Relaxed crystal structures

ScNbO4 (I41/a), relaxed in r2SCAN:
{"group": "I4_1/a", "origin": 2, "cell": {"a": 4.996, "c": 10.503}, "sites": [["Sc", "4a", 0, 0.25, 0.125], ["Nb", "4b", 0, 0.25, 0.625], ["O", "16f", 0.2003, 0.0056, 0.2838]]}
